Relaxed surfaces of ErIrIn (P-62m)

Miller indices refer to the conventional cell with roughly a = 7.5 Å, c = 3.9 Å. A slab's termination, or an adsorbate's site, needn't be the most stable one. Unless it was free, the lattice is the bulk crystal's, which may come from another functional.

A (11-21) slab (9 Er, 9 In and 9 Ir atoms), relaxed in RPBE with the first 14 atoms held:
27
Lattice="8.5234 0 0 -1.4737 8.395 0 0 0 22.1213" pbc="T T F"
In 5.186 6.176 6.29
Ir 6.893 8.208 6.521
In 2.564 0.428 6.888
In -0.022 2.599 6.888
Er 3.22 3.834 7.114
Er 5.849 0.76 7.641
Er -0.262 5.892 7.641
Ir 6.031 3.861 7.713
Ir 2.76 6.608 7.713
Ir 1.859 2.213 9.127
In 0.07 0.083 9.17
Er 5.065 6.031 9.65
In 4.507 2.749 9.789
In 1.929 4.914 9.789
Er 7.679 3.132 10.209
Er 1.757 8.105 10.209
Ir 6.148 0.52 10.518
Ir -0.551 6.146 10.518
Ir 3.729 4.441 11.868
In 1.964 2.339 12.081
Er 6.984 8.317 12.317
In 6.285 5.02 12.688
In 3.857 7.058 12.688
Er 5.169 1.922 12.794
Er 0.999 5.424 12.794
Ir 7.883 2.797 12.891
Ir 1.391 8.248 12.891

A (11-21) slab (9 Er, 9 In and 9 Ir atoms), relaxed in RPBE with the first 15 atoms held:
27
Lattice="8.5234 0 0 -1.4737 8.395 0 0 0 22.1213" pbc="T T F"
Ir 7.886 2.789 6.708
Ir 1.384 8.249 6.708
Er 5.168 1.917 6.828
Er 0.994 5.422 6.828
In 6.286 5.013 6.94
In 3.851 7.058 6.94
Er 6.979 8.311 7.314
In 1.962 2.337 7.537
Ir 3.728 4.439 7.75
Ir 6.12 0.522 9.127
Ir -0.544 6.118 9.127
Er 7.687 3.108 9.388
Er 1.732 8.109 9.388
In 4.507 2.749 9.832
In 1.929 4.914 9.832
Er 5.025 5.984 9.933
In 0.101 0.121 10.397
Ir 1.898 2.26 10.737
Ir 6.048 3.902 11.901
Ir 2.798 6.632 11.901
Er 5.869 0.764 11.954
Er -0.262 5.913 11.954
Er 3.269 3.892 12.56
In 2.618 0.395 12.767
In -0.064 2.647 12.767
Ir 6.935 8.258 13.056
In 5.234 6.233 13.322

A (11-21) slab with H added as an adsorbate (9 Er, 1 H, 9 In and 9 Ir atoms), relaxed in RPBE with the first 15 atoms held:
28
Lattice="8.5234 0 0 -1.4737 8.395 0 0 0 22.1213" pbc="T T F"
Ir 7.886 2.789 6.708
Ir 1.384 8.249 6.708
Er 5.168 1.917 6.828
Er 0.994 5.422 6.828
In 6.286 5.013 6.94
In 3.851 7.058 6.94
Er 6.979 8.311 7.314
In 1.962 2.337 7.537
Ir 3.728 4.439 7.75
Ir 6.12 0.522 9.127
Ir -0.544 6.118 9.127
Er 7.687 3.108 9.388
Er 1.732 8.109 9.388
In 4.507 2.749 9.832
In 1.929 4.914 9.832
Er 5.041 6.003 9.937
In 0.097 0.116 10.392
Ir 1.897 2.259 10.808
Ir 6.063 3.922 11.889
Ir 2.814 6.65 11.889
Er 5.896 0.778 11.963
Er -0.253 5.942 11.963
Er 3.304 3.935 12.563
In 2.656 0.389 12.793
In -0.076 2.683 12.793
Ir 6.977 8.308 13.117
In 5.28 6.288 13.311
H 0.195 0.232 14.697

A (11-21) slab with H added as an adsorbate (9 Er, 1 H, 9 In and 9 Ir atoms), relaxed in RPBE with the first 14 atoms held:
28
Lattice="8.5234 0 0 -1.4737 8.395 0 0 0 22.1213" pbc="T T F"
In 5.186 6.176 6.29
Ir 6.893 8.208 6.521
In 2.564 0.428 6.888
In -0.022 2.599 6.888
Er 3.22 3.834 7.114
Er 5.849 0.76 7.641
Er -0.262 5.892 7.641
Ir 6.031 3.861 7.713
Ir 2.76 6.608 7.713
Ir 1.859 2.213 9.127
In 0.07 0.083 9.17
Er 5.065 6.031 9.65
In 4.507 2.749 9.789
In 1.929 4.914 9.789
Er 7.694 3.108 10.226
Er 1.737 8.11 10.238
Ir 6.135 0.509 10.519
Ir -0.567 6.143 10.515
Ir 3.729 4.458 11.852
In 2.014 2.295 12.104
Er 7.006 8.311 12.338
In 3.815 7.07 12.644
In 6.289 4.986 12.663
Er 5.134 1.908 12.801
Er 0.993 5.335 12.812
Ir 7.893 2.775 12.895
Ir 1.304 8.213 13.04
H 1.091 7.087 14.279

A (11-21) slab with H added as an adsorbate (9 Er, 1 H, 9 In and 9 Ir atoms), relaxed in RPBE with the first 14 atoms held:
28
Lattice="8.5234 0 0 -1.4737 8.395 0 0 0 22.1213" pbc="T T F"
In 5.186 6.176 6.29
Ir 6.893 8.208 6.521
In 2.564 0.428 6.888
In -0.022 2.599 6.888
Er 3.22 3.834 7.114
Er 5.849 0.76 7.641
Er -0.262 5.892 7.641
Ir 6.031 3.861 7.713
Ir 2.76 6.608 7.713
Ir 1.859 2.213 9.127
In 0.07 0.083 9.17
Er 5.065 6.031 9.65
In 4.507 2.749 9.789
In 1.929 4.914 9.789
Er 7.695 3.123 10.214
Er 1.765 8.103 10.211
Ir 6.135 0.525 10.488
Ir -0.552 6.143 10.507
Ir 3.735 4.459 11.857
In 2.015 2.319 12.1
Er 7.006 8.314 12.34
In 6.296 5.019 12.671
In 3.854 7.088 12.678
Er 5.184 1.936 12.797
Er 0.988 5.397 12.812
Ir 7.912 2.793 12.885
Ir 1.366 8.205 12.968
H 0.157 7.463 13.923

A (11-21) slab with OH added as an adsorbate (9 Er, 1 H, 9 In, 9 Ir and 1 O atoms), relaxed in RPBE with the first 14 atoms held:
29
Lattice="8.5234 0 0 -1.4737 8.395 0 0 0 22.1213" pbc="T T F"
In 5.186 6.176 6.29
Ir 6.893 8.208 6.521
In 2.564 0.428 6.888
In -0.022 2.599 6.888
Er 3.22 3.834 7.114
Er 5.849 0.76 7.641
Er -0.262 5.892 7.641
Ir 6.031 3.861 7.713
Ir 2.76 6.608 7.713
Ir 1.859 2.213 9.127
In 0.07 0.083 9.17
Er 5.065 6.031 9.65
In 4.507 2.749 9.789
In 1.929 4.914 9.789
Er 7.703 3.129 10.216
Er 1.697 8.121 10.189
Ir 6.122 0.466 10.504
Ir -0.586 6.15 10.489
Ir 3.723 4.374 11.869
In 1.995 2.301 12.119
Er 6.86 8.361 12.447
In 3.667 6.965 12.51
In 6.234 4.957 12.639
Er 0.898 5.357 12.776
Er 5.269 1.745 12.864
Ir 7.978 2.927 12.901
Ir 1.288 8.2 12.873
O 6.707 0.266 14.025
H 6.79 0.175 14.988

A (11-21) slab with OH added as an adsorbate (9 Er, 1 H, 9 In, 9 Ir and 1 O atoms), relaxed in RPBE with the first 15 atoms held:
29
Lattice="8.5234 0 0 -1.4737 8.395 0 0 0 22.1213" pbc="T T F"
Ir 7.886 2.789 6.708
Ir 1.384 8.249 6.708
Er 5.168 1.917 6.828
Er 0.994 5.422 6.828
In 6.286 5.013 6.94
In 3.851 7.058 6.94
Er 6.979 8.311 7.314
In 1.962 2.337 7.537
Ir 3.728 4.439 7.75
Ir 6.12 0.522 9.127
Ir -0.544 6.118 9.127
Er 7.687 3.108 9.388
Er 1.732 8.109 9.388
In 4.507 2.749 9.832
In 1.929 4.914 9.832
Er 5.016 5.995 9.929
In 0.048 0.131 10.422
Ir 1.916 2.23 10.705
Ir 6.123 4 11.797
Er -0.263 5.904 11.945
Ir 2.778 6.63 11.873
Er 5.753 0.828 12.112
Er 3.38 3.729 12.626
In 2.524 0.296 12.703
In -0.041 2.648 12.716
Ir 6.865 8.288 13.084
In 5.18 6.249 13.275
O 4.318 1.934 13.68
H 4.574 1.854 14.615
